Relaxed structures from a DFT study of one V atom on free-standing monolayer 1H-WS2 with two S vacancies, one in each face and as close as they can be

They can include metastable forms and reference structures, such as a clean host or a free molecule. Learned potentials proposed many of the starting structures, and made any amorphous part.

A slab (S52VW27, net moment 3 μB), relaxed in r2SCAN+rVV10:
80
Lattice="14.2655 8.2362 0 -14.2655 8.2362 0 0 0 17" pbc="T T F"
S -4.742 2.737 6.804
S -1.544 2.687 6.786
S 1.54 2.714 6.767
S 4.742 2.739 6.795
S -9.515 5.493 6.795
S -6.339 5.489 6.807
S -3.163 5.47 6.806
S -0.005 5.485 6.801
S 3.161 5.481 6.799
S 6.335 5.492 6.805
S 9.512 5.497 6.8
S -11.154 8.223 6.763
S -7.948 8.24 6.803
S -4.76 8.234 6.81
S -1.589 8.239 6.805
S 1.583 8.241 6.804
S 4.754 8.24 6.81
S 7.946 8.24 6.806
S 11.166 8.229 6.785
S -6.346 10.979 6.804
S -3.167 10.994 6.799
S -0.001 10.995 6.795
S 3.155 10.999 6.803
S 6.342 10.98 6.807
S -1.581 13.781 6.767
S 1.567 13.783 6.764
W -1.465 0.845 8.347
W 1.481 0.855 8.303
W -0.003 3.63 8.346
W 3.149 3.635 8.349
W -11.124 6.422 8.338
W 11.119 6.423 8.346
W -1.574 11.927 8.348
W 0 14.762 8.304
W -3.149 3.627 8.362
W -6.334 3.656 8.369
W 6.33 3.657 8.364
W -7.936 6.408 8.363
W -4.75 6.397 8.369
W -1.586 6.399 8.365
W 1.58 6.401 8.362
W 4.746 6.401 8.366
W 7.93 6.409 8.365
W -9.555 9.149 8.353
W -6.355 9.149 8.368
W 9.549 9.149 8.362
W -3.171 9.161 8.366
W -0.003 9.161 8.364
W 3.164 9.164 8.368
W 6.35 9.15 8.369
W -4.754 11.902 8.362
W 1.564 11.936 8.353
W 4.747 11.904 8.363
S -4.739 2.735 9.924
S -1.534 2.651 9.923
S 1.539 2.652 9.899
S 4.732 2.736 9.915
S -9.533 5.504 9.914
S -6.344 5.491 9.928
S -3.16 5.466 9.927
S -0.001 5.471 9.916
S 3.156 5.467 9.921
S 6.337 5.49 9.926
S 9.526 5.501 9.916
S -11.225 8.236 9.912
S -7.961 8.24 9.922
S -4.759 8.237 9.926
S -1.587 8.239 9.926
S 1.58 8.239 9.926
S 4.752 8.238 9.926
S 7.952 8.239 9.927
S 11.203 8.239 9.923
S -6.345 10.983 9.926
S -3.157 11.005 9.92
S -0.004 11.005 9.915
S 3.148 11.01 9.922
S 6.338 10.984 9.928
S -1.528 13.812 9.899
S 1.52 13.837 9.912
V -14.165 8.178 10.237

A slab (S52VW27, net moment 1 μB), relaxed in r2SCAN+rVV10:
80
Lattice="14.2655 8.2362 0 -14.2655 8.2362 0 0 0 17" pbc="T T F"
S -1.546 2.726 6.765
S 1.543 2.725 6.764
S -4.745 2.761 6.796
S 4.742 2.761 6.796
S -9.518 5.513 6.801
S -6.337 5.511 6.805
S -3.163 5.493 6.804
S -0.001 5.51 6.795
S 3.161 5.492 6.804
S 6.335 5.51 6.805
S 9.516 5.513 6.801
S -11.146 8.237 6.768
S 11.144 8.237 6.769
S -7.94 8.257 6.8
S -4.753 8.258 6.81
S -1.586 8.262 6.808
S 1.583 8.262 6.808
S 4.75 8.257 6.81
S 7.937 8.257 6.8
S -6.342 11.001 6.806
S -3.156 11.022 6.807
S -0.002 11.021 6.805
S 3.155 11.021 6.806
S 6.34 11 6.806
S -1.557 13.816 6.786
S 1.556 13.816 6.786
W -1.482 0.879 8.305
W 1.48 0.88 8.306
W -0.002 3.652 8.339
W -11.124 6.442 8.347
W 11.121 6.442 8.348
W 9.541 9.17 8.349
W -0.001 14.804 8.346
W -3.148 3.647 8.354
W 3.145 3.646 8.354
W -6.334 3.677 8.364
W 6.331 3.677 8.365
W -7.932 6.428 8.363
W -4.748 6.418 8.368
W -1.583 6.419 8.363
W 1.581 6.419 8.364
W 4.745 6.418 8.368
W 7.93 6.428 8.363
W -9.544 9.17 8.35
W -6.35 9.169 8.367
W -3.167 9.184 8.37
W -0.001 9.182 8.369
W 3.164 9.184 8.37
W 6.347 9.169 8.367
W -4.751 11.923 8.366
W 4.749 11.923 8.365
W -1.568 11.956 8.363
W 1.566 11.955 8.362
S -1.524 2.659 9.912
S 1.52 2.658 9.914
S -4.738 2.754 9.916
S 4.735 2.754 9.917
S -9.528 5.523 9.916
S -6.341 5.509 9.926
S -3.158 5.482 9.923
S -0.001 5.488 9.915
S 3.155 5.482 9.923
S 6.338 5.509 9.926
S 9.526 5.523 9.917
S -11.199 8.266 9.901
S -7.953 8.26 9.921
S -4.755 8.257 9.927
S -1.585 8.257 9.929
S 1.582 8.257 9.928
S 4.753 8.256 9.927
S 7.951 8.26 9.921
S 11.197 8.267 9.9
S -6.343 11.003 9.927
S -3.155 11.028 9.927
S -0.001 11.025 9.925
S 3.153 11.027 9.927
S 6.341 11.003 9.926
S -1.529 13.844 9.924
S 1.527 13.841 9.923
V -0.002 0.134 10.236

A slab (S52VW27, net moment 3 μB), relaxed in r2SCAN+rVV10:
80
Lattice="14.2655 8.2362 0 -14.2655 8.2362 0 0 0 17" pbc="T T F"
S -1.529 2.647 6.879
S 1.597 2.664 6.922
S -9.481 5.507 6.935
S -6.315 5.488 6.93
S -3.146 5.458 6.914
S 0.022 5.46 6.914
S 3.187 5.468 6.921
S 6.346 5.491 6.928
S 9.501 5.494 6.913
S -7.893 8.239 6.939
S -4.724 8.234 6.92
S -1.561 8.236 6.906
S 1.599 8.24 6.91
S 4.758 8.246 6.925
S 7.922 8.243 6.938
S 11.064 8.252 6.922
S -9.477 10.969 6.947
S -6.324 10.979 6.926
S -3.144 11.003 6.906
S 0.017 11.019 6.905
S 3.174 11.016 6.914
S 6.353 10.987 6.932
S 9.513 10.968 6.943
S -1.564 13.8 6.862
S 1.593 13.829 6.878
W 0.185 0.529 6.969
S -11.07 8.264 6.967
W -0.022 14.806 8.35
W -3.144 3.623 8.482
W 0.018 3.616 8.479
W 3.192 3.638 8.498
W -6.325 3.661 8.499
W -11.066 6.435 8.498
W -7.89 6.411 8.499
W -4.719 6.398 8.482
W -1.561 6.39 8.466
W 1.6 6.396 8.471
W 4.759 6.409 8.486
W 7.925 6.409 8.491
W 11.091 6.426 8.466
W -9.461 9.146 8.526
W -6.302 9.15 8.492
W 9.497 9.145 8.522
W 12.593 9.08 8.515
W -3.137 9.164 8.47
W 0.017 9.172 8.464
W 3.17 9.174 8.476
W 6.338 9.156 8.496
W -7.903 11.899 8.497
W -4.735 11.9 8.474
W 4.766 11.908 8.485
W -1.561 11.952 8.458
W 1.585 11.964 8.46
V -12.459 9.171 8.606
S -3.134 5.465 10.037
S 0.017 5.469 10.024
S 3.178 5.484 10.046
S -4.704 8.237 10.043
S -1.555 8.238 10.026
S 1.589 8.244 10.029
S 4.741 8.247 10.048
S -3.127 11.012 10.027
S 0.014 11.028 10.016
S 3.152 11.023 10.034
S -4.74 13.722 10.036
S -1.534 13.847 9.997
S 1.528 13.862 9.985
S -1.539 2.682 10.052
S 1.593 2.731 10.074
S -4.735 2.751 10.064
S -9.487 5.49 10.051
S -6.303 5.494 10.057
S 6.344 5.497 10.056
S -11.02 8.191 10.138
S -7.867 8.233 10.073
S 7.908 8.23 10.07
S 11.069 8.164 10.127
S -9.483 10.989 10.07
S -6.305 10.985 10.051
S 6.343 10.989 10.058

A slab (S52VW27, net moment 3 μB), relaxed in r2SCAN+rVV10:
80
Lattice="14.2655 8.2362 0 -14.2655 8.2362 0 0 0 17" pbc="T T F"
S -7.708 8.116 6.836
S 11.057 8.2 6.85
S -1.644 2.711 6.861
S 1.553 2.768 6.895
S -6.278 5.432 6.916
S -3.144 5.49 6.905
S -0.008 5.516 6.922
S 9.494 5.487 6.937
S 3.151 5.616 6.883
S -11.029 8.171 6.91
S -4.659 8.231 6.921
S 7.883 8.215 6.925
S -1.545 8.265 6.936
S 9.487 10.947 6.904
S -6.345 10.98 6.938
S -3.144 11.017 6.938
S 6.321 10.974 6.94
S -1.54 13.802 6.94
S -9.497 5.482 6.978
S 6.297 5.463 6.954
S 1.576 8.295 6.959
S 4.733 8.265 6.962
S -9.61 10.899 7.041
S 0.006 11.044 6.972
S 3.143 11.031 6.975
S 1.532 13.835 6.997
W 0.748 0.765 8.127
W -0.084 3.65 8.443
W 12.574 9.111 8.414
W -3.198 3.645 8.458
W 3.074 3.939 8.519
W -11.076 6.421 8.546
W -7.816 6.353 8.499
W -4.704 6.384 8.481
W -1.575 6.415 8.489
W 4.726 6.431 8.525
W 7.896 6.396 8.496
W 11.094 6.43 8.483
W 1.567 6.453 8.512
W -9.131 8.897 8.515
W -6.237 9.12 8.486
W 9.484 9.122 8.472
W -3.118 9.172 8.497
W 0.002 9.199 8.522
W 3.156 9.192 8.531
W 6.333 9.153 8.509
V -11.297 9.791 8.539
W -7.943 11.869 8.51
W -4.754 11.896 8.497
W -1.587 11.943 8.525
W 4.763 11.897 8.525
W 7.941 11.859 8.487
W 1.569 11.964 8.548
W -0.064 14.755 8.539
S 1.413 2.515 9.968
S -1.634 2.681 10.01
S -3.146 5.463 10.044
S -0.022 5.458 10.045
S 9.503 5.497 10.047
S -9.59 10.918 10.006
S 9.513 10.945 10.038
S -6.258 5.43 10.06
S -9.457 5.483 10.073
S 6.322 5.464 10.067
S -10.802 8.2 10.137
S -4.662 8.219 10.053
S -1.564 8.241 10.069
S 7.917 8.22 10.061
S 11.094 8.23 10.062
S 1.565 8.279 10.088
S 4.751 8.265 10.084
S -6.333 10.969 10.055
S -3.168 11.003 10.07
S -0.013 11.031 10.093
S 3.16 11.023 10.099
S 6.355 10.974 10.075
S -1.598 13.808 10.09
S 1.541 13.851 10.087
S 3.126 5.607 10.164
S -7.667 8.127 10.151
